Relaxed surfaces of MnSbIr (F-43m)

Miller indices refer to the conventional cell with roughly a = 6.1 Å. A slab's termination, or an adsorbate's site, needn't be the most stable one. Unless it was free, the lattice is the bulk crystal's, which may come from another functional.

A (111) slab (4 Ir, 4 Mn and 4 Sb atoms, net moment 15.1 μB), relaxed in r2SCAN with the first 6 atoms held:
12
Lattice="4.3232 0 0 -2.1616 3.744 0 0 0 26.6747" pbc="T T F"
Sb 2.162 1.248 10.69
Ir 0 0 11.572
Mn 0 2.496 12.455
Sb 0 0 14.22
Ir 0 2.496 15.102
Mn 2.162 1.248 15.985
Sb 0 2.496 7.251
Ir 2.162 1.248 8.065
Mn 0 0 8.927
Sb 0 2.496 17.783
Ir 2.162 1.248 18.551
Mn 0 0 19.36

A (110) slab (5 Ir, 5 Mn and 5 Sb atoms, net moment 19.2 μB), relaxed in r2SCAN:
15
Lattice="4.3232 0 0 0 6.114 0 0 0 22.9665" pbc="T T F"
Sb 0 3.048 7.068
Mn 0 0.075 7.226
Ir 2.162 1.593 7.312
Ir 0 4.557 9.294
Sb 2.162 6.082 9.335
Mn 2.162 3.038 9.351
Ir 2.162 1.488 11.483
Sb 0 3.035 11.483
Mn 0 6.078 11.483
Mn 2.162 3.038 13.616
Sb 2.162 6.082 13.632
Ir 0 4.557 13.672
Mn 0 0.075 15.741
Ir 2.162 1.593 15.655
Sb 0 3.048 15.899

A (331) slab (8 Ir, 8 Mn and 8 Sb atoms, net moment 30.7 μB), relaxed in r2SCAN with the first 10 atoms held:
24
Lattice="4.3232 0 0 2.1616 9.4223 0 0 0 24.8398" pbc="T T F"
Ir 2.162 8.43 10.316
Mn 4.323 6.943 10.667
Sb 4.323 3.967 11.368
Ir 2.162 2.48 11.719
Mn 4.323 0.992 12.069
Sb 2.162 7.439 12.771
Ir 4.323 5.951 13.121
Mn 2.162 4.463 13.472
Sb 2.162 1.488 14.173
Ir 0 0 14.524
Sb 4.323 2.958 7.196
Ir 2.162 1.586 7.656
Mn 4.323 0.083 7.915
Sb 2.162 6.446 8.555
Ir 4.323 4.975 8.922
Mn 2.162 3.505 9.293
Sb 2.162 0.491 9.998
Mn 4.323 7.955 14.842
Sb 4.323 4.992 15.619
Ir 2.162 3.537 15.834
Mn 4.323 2.04 16.205
Sb 2.162 8.589 17.09
Ir 4.323 7.087 17.168
Mn 2.162 5.654 17.477

A (210) slab (16 Ir, 16 Mn and 16 Sb atoms, net moment 61.6 μB), relaxed in r2SCAN:
48
Lattice="6.114 0 0 0 13.6713 0 0 0 25.257" pbc="T T F"
Sb 3.471 4.359 7.414
Ir 4.501 2.096 8.011
Ir 1.523 8.92 8.091
Sb 3.105 13.624 8.361
Sb 0.026 6.816 8.482
Mn 3.118 6.913 8.548
Mn 6.05 0.142 8.555
Mn 1.468 11.494 8.92
Ir 1.631 4.841 9.214
Ir 4.735 11.662 9.254
Mn 3.074 2.709 9.937
Sb 0.07 2.802 9.855
Sb 3.235 9.552 9.903
Mn 0.016 9.48 9.96
Ir 1.553 0.641 10.515
Ir 4.657 7.464 10.627
Mn 3.171 12.35 11.248
Sb 3.118 5.445 11.291
Mn 0.07 5.467 11.254
Sb 0.042 12.312 11.341
Ir 1.601 10.259 11.879
Ir 4.661 3.41 11.95
Mn 0.069 1.378 12.595
Sb 3.112 1.353 12.584
Sb 0.055 8.217 12.673
Mn 3.126 8.192 12.662
Ir 1.604 6.16 13.307
Ir 4.658 12.982 13.378
Sb 3.099 10.929 13.916
Sb 0.062 4.125 13.966
Mn 3.127 4.103 14.003
Mn 0.114 10.891 14.009
Ir 1.6 2.106 14.63
Ir 4.61 8.929 14.742
Mn 3.073 0.09 15.298
Mn 0.017 6.86 15.32
Sb 0.178 0.018 15.354
Sb 3.127 6.768 15.402
Ir 4.688 4.729 16.043
Ir 1.678 11.579 16.003
Mn 4.525 11.747 16.337
Mn 0.061 2.657 16.709
Mn 2.993 9.428 16.702
Sb 3.083 2.754 16.775
Sb 0.048 9.618 16.896
Ir 4.58 0.65 17.166
Ir 1.444 7.474 17.246
Sb 0.414 5.211 17.843
